Relaxed surfaces of Ga3RhO6 (C2/m)

Miller indices refer to the conventional cell with roughly a = 12.3 Å, b = 3.1 Å, c = 11.7 Å, beta = 103.8°. A slab's termination, or an adsorbate's site, needn't be the most stable one. Unless it was free, the lattice is the bulk crystal's, which may come from another functional.

A (20-1) slab with H2O added as an adsorbate (24 Ga, 2 H, 49 O and 8 Rh atoms), relaxed in r2SCAN with the first 24 atoms held:
83
Lattice="6.152 0 0 1.538 11.906 0 0 0 26.4611" pbc="T T F"
O 3.072 3.803 6.112
O 6.148 3.803 6.112
O 1.534 1.073 6.313
O 4.61 1.073 6.313
Ga 3.072 2.021 6.536
Ga 6.148 2.021 6.536
Ga 1.534 4.833 6.895
Ga 4.61 4.834 6.896
O 3.072 5.987 7.289
O 6.148 5.988 7.289
O 1.534 10.854 7.877
O 4.61 10.854 7.877
Rh 1.534 0.175 8.221
Rh 4.61 0.175 8.222
O 3.072 1.573 8.506
O 6.148 1.573 8.506
O 1.534 3.815 8.489
O 4.61 3.815 8.488
Ga 3.072 6.88 8.926
Ga 6.148 6.88 8.926
O 3.072 8.684 8.888
O 6.148 8.684 8.889
Ga 3.072 3.237 9.314
Ga 6.148 3.237 9.314
Rh 1.534 9.802 9.549
Rh 4.611 9.801 9.548
O 1.534 6.28 9.793
O 4.61 6.274 9.771
O 3.074 11.134 10.063
O 6.146 11.135 10.066
O 3.069 4.091 10.934
O 6.153 4.089 10.935
O 1.533 8.765 11.386
O 4.611 8.758 11.378
Ga 1.535 5.417 11.518
Ga 4.611 5.412 11.476
O 1.54 1.872 11.741
O 4.612 1.878 11.715
Ga 4.605 0.01 11.766
Ga 3.079 11.904 11.763
O 3.091 6.366 12.226
O 6.13 6.366 12.225
Ga 3.071 8.23 12.2
Ga 6.149 8.231 12.205
Ga 3.073 2.847 12.476
Ga 6.155 2.844 12.476
O 1.535 11.434 12.602
O 4.611 11.416 12.62
O 4.612 4.132 13.036
O 1.534 4.154 13.081
O 3.088 9.066 13.876
O 6.127 9.06 13.884
O 3.098 1.991 14.206
O 6.142 1.995 14.211
Rh 1.529 10.356 14.414
Rh 4.609 10.341 14.459
Ga 4.607 4.983 14.635
Ga 1.531 5.113 14.686
O 1.527 6.894 14.846
Ga 1.546 1.319 14.963
Ga 4.62 1.361 15.065
O 3.062 11.443 15.121
O 6.153 11.471 15.147
O 4.603 6.68 15.339
O 3.069 4.493 15.544
O 6.144 4.495 15.549
Rh 3.027 8.036 15.642
Rh 6.178 8.033 15.647
O 1.527 9.258 16.043
O 4.603 9.231 16.127
O 1.557 2.163 16.631
O 4.624 2.359 16.71
Ga 6.256 3.342 17.005
Ga 2.988 3.372 17.027
Ga 4.589 6.365 17.275
O 6.222 7.048 17.525
O 2.96 7.065 17.507
O 1.514 4.305 17.908
O 4.542 4.548 18.009
Ga 1.523 6.183 18.272
H 4.501 4.583 18.976
O 1.6 6.156 20.065
H 1.642 7.038 20.445

A (20-1) slab with H2O added as an adsorbate (24 Ga, 2 H, 49 O and 8 Rh atoms), relaxed in r2SCAN with the first 24 atoms held:
83
Lattice="6.152 0 0 1.538 11.906 0 0 0 26.4611" pbc="T T F"
O 3.072 3.803 6.112
O 6.148 3.803 6.112
O 1.534 1.073 6.313
O 4.61 1.073 6.313
Ga 3.072 2.021 6.536
Ga 6.148 2.021 6.536
Ga 1.534 4.833 6.895
Ga 4.61 4.834 6.896
O 3.072 5.987 7.289
O 6.148 5.988 7.289
O 1.534 10.854 7.877
O 4.61 10.854 7.877
Rh 1.534 0.175 8.221
Rh 4.61 0.175 8.222
O 3.072 1.573 8.506
O 6.148 1.573 8.506
O 1.534 3.815 8.489
O 4.61 3.815 8.488
Ga 3.072 6.88 8.926
Ga 6.148 6.88 8.926
O 3.072 8.684 8.888
O 6.148 8.684 8.889
Ga 3.072 3.237 9.314
Ga 6.148 3.237 9.314
Rh 1.534 9.802 9.548
Rh 4.61 9.802 9.547
O 1.534 6.283 9.79
O 4.61 6.284 9.795
O 3.073 11.133 10.058
O 6.148 11.133 10.059
O 3.075 4.1 10.93
O 6.145 4.099 10.93
O 1.534 8.754 11.38
O 4.61 8.753 11.378
Ga 1.534 5.412 11.493
Ga 4.61 5.41 11.506
O 1.535 1.877 11.696
O 4.61 1.877 11.703
Ga 1.536 0.009 11.76
Ga 4.61 0.006 11.761
Ga 3.072 8.237 12.202
Ga 6.148 8.236 12.202
O 3.069 6.368 12.268
O 6.152 6.367 12.268
Ga 3.074 2.838 12.468
Ga 6.147 2.837 12.468
O 1.535 11.398 12.582
O 4.611 11.393 12.586
O 1.535 4.138 13.025
O 4.61 4.155 13.053
O 3.077 9.014 13.903
O 6.146 9.012 13.904
O 3.069 1.957 14.171
O 6.151 1.958 14.172
Rh 1.535 10.341 14.414
Rh 4.611 10.341 14.419
Ga 1.536 4.996 14.634
Ga 4.611 5.035 14.677
Ga 1.534 1.355 15.034
Ga 4.61 1.355 15.025
O 3.073 11.458 15.083
O 6.15 11.458 15.079
O 1.536 6.665 15.432
O 3.067 4.423 15.477
O 6.157 4.423 15.474
O 4.612 6.676 15.502
Rh 3.079 8.058 15.739
Rh 6.146 8.058 15.741
O 1.535 9.289 16.078
O 4.612 9.287 16.092
O 1.534 2.247 16.678
O 4.609 2.238 16.668
Ga 6.144 3.398 17.049
Ga 3.075 3.4 17.056
Ga 1.538 6.204 17.366
Ga 4.604 6.239 17.643
O 3.049 7.187 17.634
O 6.173 7.182 17.64
O 1.531 4.438 17.866
O 4.615 4.404 17.864
O 4.663 6.381 19.833
H 5.221 7.145 20.027
H 5.149 5.602 20.13

A (20-1) slab with H2O added as an adsorbate (24 Ga, 2 H, 49 O and 8 Rh atoms), relaxed in r2SCAN with the first 24 atoms held:
83
Lattice="6.152 0 0 1.538 11.906 0 0 0 26.4611" pbc="T T F"
O 3.072 3.803 6.112
O 6.148 3.803 6.112
O 1.534 1.073 6.313
O 4.61 1.073 6.313
Ga 3.072 2.021 6.536
Ga 6.148 2.021 6.536
Ga 1.534 4.833 6.895
Ga 4.61 4.834 6.896
O 3.072 5.987 7.289
O 6.148 5.988 7.289
O 1.534 10.854 7.877
O 4.61 10.854 7.877
Rh 1.534 0.175 8.221
Rh 4.61 0.175 8.222
O 3.072 1.573 8.506
O 6.148 1.573 8.506
O 1.534 3.815 8.489
O 4.61 3.815 8.488
Ga 3.072 6.88 8.926
Ga 6.148 6.88 8.926
O 3.072 8.684 8.888
O 6.148 8.684 8.889
Ga 3.072 3.237 9.314
Ga 6.148 3.237 9.314
Rh 1.534 9.802 9.547
Rh 4.61 9.802 9.547
O 1.534 6.285 9.793
O 4.61 6.285 9.793
O 3.072 11.132 10.058
O 6.148 11.132 10.059
O 3.072 4.104 10.927
O 6.148 4.102 10.931
O 1.535 8.758 11.382
O 4.61 8.759 11.382
Ga 1.535 5.416 11.502
Ga 4.609 5.416 11.502
O 1.536 1.877 11.684
O 4.609 1.877 11.685
Ga 1.535 0.009 11.758
Ga 4.611 0.008 11.759
Ga 3.072 8.239 12.204
Ga 6.148 8.237 12.201
O 3.072 6.372 12.266
O 6.148 6.37 12.26
Ga 3.073 2.837 12.458
Ga 6.149 2.837 12.453
O 1.535 11.396 12.585
O 4.61 11.398 12.585
O 1.544 4.145 13.038
O 4.601 4.144 13.038
O 3.072 9.015 13.909
O 6.149 9.017 13.904
O 6.149 1.957 14.144
O 3.073 1.958 14.161
Rh 1.534 10.346 14.418
Rh 4.611 10.346 14.416
Ga 1.558 4.975 14.672
Ga 4.588 4.975 14.672
Ga 1.53 1.368 15.02
Ga 4.616 1.368 15.019
O 3.074 11.466 15.082
O 6.147 11.466 15.08
O 3.073 4.387 15.539
O 6.149 4.422 15.462
O 1.541 6.657 15.456
O 4.605 6.657 15.456
Rh 3.073 8.06 15.743
Rh 6.149 8.059 15.737
O 1.533 9.289 16.087
O 4.613 9.289 16.086
O 1.497 2.227 16.667
O 4.649 2.227 16.667
Ga 6.149 3.416 17.046
Ga 3.072 3.367 17.202
Ga 1.533 6.212 17.421
Ga 4.613 6.211 17.421
O 6.149 7.17 17.644
O 3.073 7.16 17.652
O 1.508 4.438 17.859
O 4.637 4.438 17.859
H 2.309 1.535 18.641
H 3.838 1.532 18.626
O 3.077 2.083 18.865

A (20-1) slab with NH3 added as an adsorbate (24 Ga, 3 H, 1 N, 48 O and 8 Rh atoms), relaxed in r2SCAN with the first 24 atoms held:
84
Lattice="6.152 0 0 1.538 11.906 0 0 0 26.4611" pbc="T T F"
O 3.072 3.803 6.112
O 6.148 3.803 6.112
O 1.534 1.073 6.313
O 4.61 1.073 6.313
Ga 3.072 2.021 6.536
Ga 6.148 2.021 6.536
Ga 1.534 4.833 6.895
Ga 4.61 4.834 6.896
O 3.072 5.987 7.289
O 6.148 5.988 7.289
O 1.534 10.854 7.877
O 4.61 10.854 7.877
Rh 1.534 0.175 8.221
Rh 4.61 0.175 8.222
O 3.072 1.573 8.506
O 6.148 1.573 8.506
O 1.534 3.815 8.489
O 4.61 3.815 8.488
Ga 3.072 6.88 8.926
Ga 6.148 6.88 8.926
O 3.072 8.684 8.888
O 6.148 8.684 8.889
Ga 3.072 3.237 9.314
Ga 6.148 3.237 9.314
Rh 1.534 9.802 9.547
Rh 4.61 9.802 9.548
O 1.534 6.284 9.796
O 4.61 6.282 9.788
O 3.071 11.134 10.059
O 6.149 11.132 10.059
O 3.068 4.099 10.93
O 6.153 4.1 10.929
O 1.534 8.754 11.379
O 4.61 8.755 11.38
Ga 1.534 5.411 11.508
Ga 4.61 5.412 11.49
O 1.534 1.877 11.704
O 4.612 1.876 11.695
Ga 1.534 0.005 11.762
Ga 4.611 0.008 11.76
Ga 3.072 8.237 12.202
Ga 6.148 8.237 12.203
O 3.077 6.368 12.265
O 6.143 6.368 12.266
Ga 3.07 2.837 12.467
Ga 6.151 2.838 12.467
O 1.534 11.396 12.59
O 4.611 11.401 12.584
O 4.611 4.134 13.019
O 1.534 4.157 13.059
O 3.069 9.019 13.901
O 6.152 9.018 13.903
O 3.077 1.962 14.173
O 6.145 1.961 14.173
Rh 1.534 10.344 14.423
Rh 4.611 10.343 14.417
Ga 4.611 4.991 14.623
Ga 1.535 5.051 14.681
Ga 1.535 1.357 15.021
Ga 4.611 1.355 15.035
O 3.073 11.46 15.084
O 6.148 11.459 15.091
O 4.611 6.668 15.403
O 3.082 4.432 15.479
O 6.14 4.431 15.48
O 1.534 6.698 15.469
Rh 3.066 8.056 15.73
Rh 6.156 8.057 15.732
O 1.535 9.285 16.096
O 4.61 9.288 16.081
O 1.535 2.238 16.666
O 4.612 2.25 16.681
Ga 3.067 3.4 17.048
Ga 6.155 3.401 17.05
Ga 4.611 6.19 17.316
O 3.104 7.174 17.623
O 6.118 7.172 17.626
Ga 1.535 6.243 17.755
O 1.535 4.393 17.876
O 4.609 4.44 17.876
N 1.56 6.525 19.871
H 1.951 7.446 20.04
H 2.13 5.829 20.337
H 6.779 6.495 20.264

A (20-1) slab with NH3 added as an adsorbate (24 Ga, 3 H, 1 N, 48 O and 8 Rh atoms), relaxed in r2SCAN with the first 24 atoms held:
84
Lattice="6.152 0 0 1.538 11.906 0 0 0 26.4611" pbc="T T F"
O 3.072 3.803 6.112
O 6.148 3.803 6.112
O 1.534 1.073 6.313
O 4.61 1.073 6.313
Ga 3.072 2.021 6.536
Ga 6.148 2.021 6.536
Ga 1.534 4.833 6.895
Ga 4.61 4.834 6.896
O 3.072 5.987 7.289
O 6.148 5.988 7.289
O 1.534 10.854 7.877
O 4.61 10.854 7.877
Rh 1.534 0.175 8.221
Rh 4.61 0.175 8.222
O 3.072 1.573 8.506
O 6.148 1.573 8.506
O 1.534 3.815 8.489
O 4.61 3.815 8.488
Ga 3.072 6.88 8.926
Ga 6.148 6.88 8.926
O 3.072 8.684 8.888
O 6.148 8.684 8.889
Ga 3.072 3.237 9.314
Ga 6.148 3.237 9.314
Rh 1.534 9.803 9.55
Rh 4.611 9.802 9.549
O 1.534 6.285 9.796
O 4.61 6.278 9.773
O 3.074 11.135 10.066
O 6.147 11.135 10.064
O 3.068 4.096 10.93
O 6.152 4.094 10.931
O 1.533 8.767 11.391
O 4.613 8.762 11.385
Ga 1.534 5.415 11.515
Ga 4.611 5.409 11.471
O 1.538 1.877 11.715
O 4.609 1.879 11.707
Ga 1.541 0.007 11.766
Ga 4.606 0.014 11.763
O 3.092 6.366 12.234
O 6.129 6.368 12.234
Ga 3.072 8.228 12.197
Ga 6.15 8.232 12.211
Ga 3.065 2.844 12.473
Ga 6.156 2.841 12.473
O 1.534 11.43 12.597
O 4.613 11.413 12.614
O 4.609 4.129 13.02
O 1.532 4.159 13.07
O 3.093 9.068 13.882
O 6.133 9.069 13.894
O 3.081 1.995 14.197
O 6.144 1.994 14.196
Rh 1.536 10.38 14.413
Rh 4.614 10.366 14.455
Ga 4.601 4.984 14.61
Ga 1.526 5.12 14.674
O 1.537 6.907 14.873
Ga 1.537 1.387 15.036
Ga 4.613 1.378 15.055
O 3.069 11.488 15.111
O 6.158 11.48 15.124
O 4.614 6.688 15.353
O 3.063 4.527 15.526
O 6.143 4.519 15.525
Rh 3.054 8.059 15.629
Rh 6.19 8.053 15.66
O 1.548 9.276 16.049
O 4.611 9.254 16.131
O 1.537 2.289 16.67
O 4.61 2.299 16.682
Ga 3.058 3.448 17.074
Ga 6.162 3.433 17.07
Ga 4.7 6.155 17.214
O 3.051 7.115 17.573
O 6.215 7.084 17.563
O 1.535 4.403 17.943
O 4.602 4.47 17.881
H 3.206 7.84 18.201
Ga 1.427 6.177 18.411
N 1.774 6.726 20.128
H 1.087 7.362 20.51
H 1.93 5.987 20.801

A (20-1) slab with NH3 added as an adsorbate (24 Ga, 3 H, 1 N, 48 O and 8 Rh atoms), relaxed in r2SCAN with the first 24 atoms held:
84
Lattice="6.152 0 0 1.538 11.906 0 0 0 26.4611" pbc="T T F"
O 3.072 3.803 6.112
O 6.148 3.803 6.112
O 1.534 1.073 6.313
O 4.61 1.073 6.313
Ga 3.072 2.021 6.536
Ga 6.148 2.021 6.536
Ga 1.534 4.833 6.895
Ga 4.61 4.834 6.896
O 3.072 5.987 7.289
O 6.148 5.988 7.289
O 1.534 10.854 7.877
O 4.61 10.854 7.877
Rh 1.534 0.175 8.221
Rh 4.61 0.175 8.222
O 3.072 1.573 8.506
O 6.148 1.573 8.506
O 1.534 3.815 8.489
O 4.61 3.815 8.488
Ga 3.072 6.88 8.926
Ga 6.148 6.88 8.926
O 3.072 8.684 8.888
O 6.148 8.684 8.889
Ga 3.072 3.237 9.314
Ga 6.148 3.237 9.314
Rh 1.534 9.802 9.547
Rh 4.61 9.803 9.547
O 1.534 6.284 9.793
O 4.61 6.284 9.793
O 3.072 11.133 10.059
O 6.148 11.133 10.058
O 3.072 4.101 10.932
O 6.148 4.105 10.927
O 1.533 8.759 11.383
O 4.611 8.758 11.382
Ga 1.533 5.417 11.503
Ga 4.611 5.416 11.503
O 1.533 1.877 11.683
O 4.612 1.877 11.683
Ga 1.535 0.009 11.759
Ga 4.611 0.009 11.758
Ga 3.072 8.238 12.201
Ga 6.148 8.24 12.205
O 3.072 6.371 12.259
O 6.148 6.373 12.267
Ga 3.073 2.836 12.454
Ga 6.149 2.836 12.457
O 1.534 11.397 12.585
O 4.611 11.395 12.584
O 1.523 4.145 13.04
O 4.622 4.144 13.04
O 3.073 9.019 13.903
O 6.148 9.016 13.91
O 3.073 1.956 14.143
O 6.149 1.96 14.16
Rh 1.535 10.348 14.417
Rh 4.611 10.348 14.417
Ga 1.507 4.97 14.677
Ga 4.639 4.97 14.676
Ga 1.54 1.371 15.021
Ga 4.606 1.37 15.021
O 3.072 11.468 15.076
O 6.149 11.467 15.081
O 1.528 6.659 15.449
O 3.073 4.43 15.463
O 4.618 6.658 15.452
O 6.149 4.391 15.562
Rh 3.073 8.063 15.735
Rh 6.149 8.062 15.744
O 1.537 9.292 16.088
O 4.609 9.291 16.088
O 1.571 2.239 16.659
O 4.574 2.238 16.659
Ga 3.073 3.414 17.037
Ga 6.149 3.33 17.219
Ga 1.54 6.209 17.405
Ga 4.606 6.21 17.408
O 3.073 7.176 17.643
O 6.15 7.154 17.655
O 1.577 4.445 17.881
O 4.567 4.446 17.882
H 5.844 1.333 18.809
N 6.134 2.285 19.014
H 0.903 2.269 19.433
H 5.48 2.703 19.666

A (20-1) slab (24 Ga, 48 O and 8 Rh atoms), relaxed in r2SCAN with the first 24 atoms held:
80
Lattice="6.152 0 0 1.538 11.906 0 0 0 26.4611" pbc="T T F"
O 3.072 3.803 6.112
O 6.148 3.803 6.112
O 1.534 1.073 6.313
O 4.61 1.073 6.313
Ga 3.072 2.021 6.536
Ga 6.148 2.021 6.536
Ga 1.534 4.833 6.895
Ga 4.61 4.834 6.896
O 3.072 5.987 7.289
O 6.148 5.988 7.289
O 1.534 10.854 7.877
O 4.61 10.854 7.877
Rh 1.534 0.175 8.221
Rh 4.61 0.175 8.222
O 3.072 1.573 8.506
O 6.148 1.573 8.506
O 1.534 3.815 8.489
O 4.61 3.815 8.488
Ga 3.072 6.88 8.926
Ga 6.148 6.88 8.926
O 3.072 8.684 8.888
O 6.148 8.684 8.889
Ga 3.072 3.237 9.314
Ga 6.148 3.237 9.314
Rh 1.534 9.802 9.548
Rh 4.61 9.802 9.547
O 1.534 6.284 9.793
O 4.61 6.284 9.793
O 3.072 11.133 10.058
O 6.148 11.133 10.058
O 3.072 4.1 10.929
O 6.148 4.101 10.929
O 1.534 8.755 11.381
O 4.61 8.755 11.381
Ga 1.534 5.411 11.498
Ga 4.61 5.411 11.498
O 1.534 1.877 11.695
O 4.611 1.877 11.695
Ga 1.534 0.008 11.759
Ga 4.611 0.008 11.76
Ga 3.072 8.237 12.204
Ga 6.148 8.237 12.204
O 3.072 6.368 12.269
O 6.148 6.368 12.269
Ga 3.073 2.834 12.466
Ga 6.149 2.835 12.466
O 1.535 11.397 12.582
O 4.611 11.397 12.582
O 1.534 4.145 13.035
O 4.61 4.145 13.035
O 3.072 9.019 13.905
O 6.149 9.019 13.905
O 3.073 1.963 14.172
O 6.149 1.962 14.171
Rh 1.534 10.349 14.416
Rh 4.611 10.349 14.415
Ga 1.535 5.008 14.65
Ga 4.611 5.008 14.65
Ga 1.535 1.366 15.038
Ga 4.611 1.366 15.038
O 3.073 11.467 15.074
O 6.149 11.467 15.075
O 3.073 4.431 15.476
O 6.149 4.43 15.476
O 1.535 6.673 15.458
O 4.611 6.673 15.458
Rh 3.073 8.07 15.742
Rh 6.149 8.071 15.742
O 1.535 9.298 16.086
O 4.611 9.298 16.085
O 1.535 2.258 16.674
O 4.611 2.258 16.674
Ga 3.073 3.411 17.069
Ga 6.149 3.412 17.069
Ga 1.535 6.225 17.427
Ga 4.611 6.225 17.427
O 3.073 7.173 17.65
O 6.149 7.173 17.651
O 1.535 4.443 17.852
O 4.611 4.443 17.852
